Relaxed surfaces of Ca3Au2Bi2 (Cmmm)

Miller indices refer to the conventional cell with roughly a = 4.4 Å, b = 22.4 Å, c = 3.6 Å. A slab's termination, or an adsorbate's site, needn't be the most stable one. Unless it was free, the lattice is the bulk crystal's, which may come from another functional.

A (111) slab (8 Au, 8 Bi and 12 Ca atoms), relaxed in PBEsol:
28
Lattice="5.7531 0 0 -1.7302 11.3454 0 0 0 24.6023" pbc="T T F"
Ca 1.594 7.273 7.661
Au 4.412 6.28 7.828
Bi -1.232 9.188 7.856
Bi 0.592 1.558 8.303
Ca 1.813 11.045 8.279
Ca 3.463 3.464 8.534
Au 0.543 4.451 8.648
Au 2.37 5.876 10.168
Ca -0.524 6.833 10.514
Bi 2.264 8.768 10.773
Ca -0.67 10.676 10.846
Bi 3.944 1.158 11.252
Ca 1.166 3.179 11.356
Au 4.051 4.116 11.457
Au 0.014 5.481 13.145
Ca 2.899 6.419 13.247
Bi 0.121 8.439 13.351
Bi 1.802 0.829 13.829
Ca 3.005 10.267 13.756
Ca 4.589 2.764 14.089
Au 1.696 3.721 14.434
Au 3.523 5.147 15.954
Ca 0.603 6.133 16.069
Bi 3.473 8.039 16.3
Ca 0.523 9.897 16.323
Bi 5.298 0.409 16.746
Au -0.346 3.318 16.775
Ca 2.472 2.324 16.941

A (131) slab (16 Au, 16 Bi and 24 Ca atoms), relaxed in PBEsol:
56
Lattice="5.7531 0 0 1.1249 24.0487 0 0 0 25.5683" pbc="T T F"
Ca 0.342 0.186 7.906
Bi 3.139 1.737 8.102
Bi 3.207 13.894 8.333
Au 1.112 6.503 8.589
Ca 6.173 15.581 8.736
Ca 4.024 7.46 8.846
Au 1.485 18.558 8.843
Ca 5.878 3.635 8.936
Ca 4.426 19.596 8.885
Au 2.963 4.525 9.053
Au 3.285 16.555 9.272
Bi 1.643 21.41 9.291
Bi 1.073 9.301 9.418
Ca 4.224 11.261 9.965
Ca 4.499 23.095 10.265
Bi 1.287 12.877 10.666
Au 5.232 17.626 10.925
Bi 0.432 0.693 11.117
Au 4.558 5.518 11.097
Ca 3.357 2.599 11.408
Ca 1.689 6.415 11.377
Ca 4.134 14.708 11.567
Ca 2.327 18.502 11.599
Au 1.237 15.625 11.719
Au 0.479 3.514 11.949
Bi 4.688 8.322 12.045
Bi 5.03 20.303 12.278
Ca 1.879 10.122 12.652
Ca 2.144 21.992 12.916
Bi 4.746 11.811 13.291
Bi 5.088 23.792 13.524
Au 2.419 4.551 13.619
Au 2.786 16.489 13.85
Ca 1.696 13.613 13.969
Ca 5.643 17.406 14.001
Ca 1.209 1.65 14.191
Ca 5.294 5.466 14.161
Au 4.093 2.548 14.471
Bi 2.466 7.373 14.452
Au 4.544 14.488 14.644
Bi 2.736 19.238 14.903
Ca 5.277 9.02 15.303
Ca 5.552 20.853 15.603
Bi 2.95 22.814 16.15
Bi 2.379 10.704 16.277
Au 0.738 15.559 16.296
Au 5.688 3.541 16.515
Ca 2.773 4.43 16.632
Ca 4.627 0.605 16.722
Ca 5.35 12.518 16.683
Au 2.538 13.557 16.725
Ca 3.603 16.533 16.832
Au 1.786 1.563 16.979
Bi 6.57 18.221 17.235
Bi 5.512 6.329 17.466
Ca 2.556 7.88 17.662

A (061) slab (8 Au, 8 Bi and 12 Ca atoms), relaxed in PBEsol:
28
Lattice="4.4619 0 0 2.231 15.6667 0 0 0 23.969" pbc="T T F"
Au 4.462 10.237 7.677
Ca 4.462 13.655 8.017
Bi 4.462 0.449 8.116
Ca 2.231 2.996 8.081
Ca 2.231 8.236 8.059
Bi 4.462 5.469 8.223
Au 2.231 11.548 8.503
Au 4.462 7.76 10.028
Ca 4.462 10.883 10.532
Ca 2.231 0.535 10.679
Bi 2.231 13.553 10.735
Bi 4.462 3.084 10.789
Ca 2.231 5.792 10.803
Au 2.231 8.948 11.154
Au 4.462 5.218 12.815
Bi 4.462 0.613 13.234
Ca 4.462 8.374 13.166
Bi 2.231 11.082 13.18
Ca 4.462 13.63 13.29
Ca 2.231 3.282 13.437
Au 2.231 6.405 13.941
Au 4.462 2.618 15.466
Bi 2.231 8.696 15.746
Ca 4.462 5.929 15.91
Ca 4.462 11.169 15.888
Bi 2.231 13.717 15.853
Ca 2.231 0.51 15.952
Au 2.231 3.928 16.292

A (151) slab (10 Au, 10 Bi and 15 Ca atoms), relaxed in PBEsol with the first 13 atoms held:
35
Lattice="5.7531 0 0 2.8551 13.2786 0 0 0 27.3607" pbc="T T F"
Au 8.067 11.393 11.462
Ca 0.605 1.054 11.64
Bi 5.775 7.399 12.286
Bi 3.482 2.728 12.687
Ca 2.898 9.072 13.333
Au 4.044 12.012 13.51
Ca 6.359 4.316 13.68
Au 5.775 9.9 13.85
Ca 6.921 12.839 14.028
Bi 3.482 5.905 14.674
Bi 1.189 1.234 15.075
Ca 6.359 7.578 15.721
Au 7.505 10.518 15.898
Bi 4.351 10.325 7.731
Ca 7.388 11.957 8.487
Au 5.579 1.638 8.958
Ca 5.439 7.538 9
Au 4.502 12.877 9.029
Ca 2.771 2.598 9.264
Bi 2.442 8.875 9.878
Bi 5.692 4.37 10.056
Au 3.521 0.274 10.97
Ca 5.207 10.618 10.977
Ca 2.918 5.846 11.338
Ca 4.046 2.787 16.023
Au 3.442 8.359 16.39
Ca 4.612 11.294 16.383
Bi 1.272 4.262 17.305
Bi 7.376 13.036 17.483
Ca 4.193 6.035 18.096
Au 5.317 9.034 18.332
Ca 1.525 1.094 18.361
Au 7.138 6.995 18.403
Ca 2.431 9.954 18.873
Bi 5.468 11.586 19.629

A (041) slab (8 Au, 8 Bi and 12 Ca atoms), relaxed in PBEsol:
28
Lattice="4.4619 0 0 2.231 13.3976 0 0 0 26.3538" pbc="T T F"
Au 4.463 4.151 7.746
Ca 4.461 1.115 7.751
Bi 4.459 11.986 8.193
Ca 2.23 9.509 8.583
Bi 4.462 7.027 9.091
Ca 2.232 4.41 9.528
Au 2.231 1.078 9.717
Au 4.462 2.502 10.492
Ca 2.23 12.631 10.708
Bi 4.461 9.932 11.241
Ca 2.23 7.444 11.626
Bi 4.464 4.876 12.228
Ca 2.231 2.296 12.549
Au 4.462 12.518 12.766
Au 4.462 0.494 13.588
Ca 2.23 10.716 13.804
Bi 4.46 8.136 14.126
Ca 2.232 5.568 14.728
Bi 4.462 3.08 15.113
Ca 2.232 0.381 15.646
Au 4.462 10.51 15.861
Au 2.231 11.934 16.637
Ca 2.23 8.602 16.825
Bi 4.462 5.985 17.263
Ca 2.232 3.503 17.771
Bi 4.465 1.026 18.161
Au 4.46 8.861 18.608
Ca 4.463 11.897 18.603

A (021) slab (24 Au, 24 Bi and 36 Ca atoms), relaxed in PBEsol:
84
Lattice="13.3857 0 0 6.6929 11.829 0 0 0 29.9961" pbc="T T F"
Bi 6.693 3.693 7.887
Ca 6.693 9.834 7.856
Ca 4.513 5.849 8.745
Ca 8.873 5.849 8.745
Bi 9.015 11.737 8.928
Bi 17.757 11.737 8.928
Au 8.937 8.903 9.54
Au 17.835 8.903 9.54
Ca 4.522 2.131 9.688
Ca 8.863 2.131 9.688
Ca 13.386 2.125 9.731
Au 13.386 8.537 9.726
Au 6.693 7.421 10.015
Au 11.048 7.22 10.115
Au 15.723 7.22 10.115
Bi 11.129 4.387 10.802
Bi 15.643 4.387 10.802
Ca 11.225 10.254 10.896
Ca 15.546 10.254 10.896
Bi 6.693 4.605 10.955
Ca 6.693 10.372 11.12
Bi 6.693 0.841 11.798
Ca 13.386 6.811 12.057
Ca 4.448 6.962 12.135
Ca 8.938 6.962 12.135
Bi 2.249 1.001 12.154
Bi 11.137 1.001 12.154
Au 13.386 9.908 12.966
Au 8.967 10.018 13.097
Au 17.805 10.018 13.097
Ca 4.546 3.31 13.199
Ca 8.84 3.31 13.199
Ca 13.386 3.359 13.2
Au 6.693 8.483 13.513
Au 11.146 8.433 13.58
Au 15.625 8.433 13.58
Bi 6.693 5.639 14.374
Ca 11.27 11.54 14.367
Ca 15.502 11.54 14.367
Ca 6.693 11.529 14.469
Bi 11.121 5.687 14.591
Bi 15.65 5.687 14.591
Bi 2.264 2.119 15.406
Bi 11.121 2.119 15.406
Ca 13.386 8.105 15.527
Bi 6.693 2.166 15.622
Ca 8.809 8.094 15.629
Ca 17.962 8.094 15.629
Au 8.932 11.201 16.417
Au 17.839 11.201 16.417
Au 13.386 11.151 16.483
Ca 13.386 4.447 16.796
Ca 4.546 4.496 16.798
Ca 8.84 4.496 16.798
Au 11.112 9.617 16.9
Au 15.659 9.617 16.9
Au 6.693 9.727 17.03
Bi 11.137 6.804 17.843
Bi 15.634 6.804 17.843
Ca 4.448 0.843 17.861
Ca 8.938 0.843 17.861
Ca 13.386 0.995 17.939
Bi 6.693 6.964 18.198
Ca 13.386 9.262 18.876
Bi 6.693 3.201 19.041
Ca 8.853 9.38 19.1
Ca 17.918 9.38 19.1
Bi 2.257 3.419 19.194
Bi 11.129 3.419 19.194
Au 2.338 0.585 19.881
Au 11.048 0.585 19.881
Au 6.693 0.385 19.982
Ca 4.522 5.674 20.308
Ca 8.863 5.674 20.308
Ca 13.386 5.68 20.266
Au 6.693 11.097 20.27
Au 11.142 10.731 20.456
Au 15.629 10.731 20.456
Bi 11.064 7.897 21.068
Bi 15.708 7.897 21.068
Ca 4.513 1.956 21.252
Ca 8.873 1.956 21.252
Bi 6.693 4.113 22.109
Ca 13.386 9.8 22.14
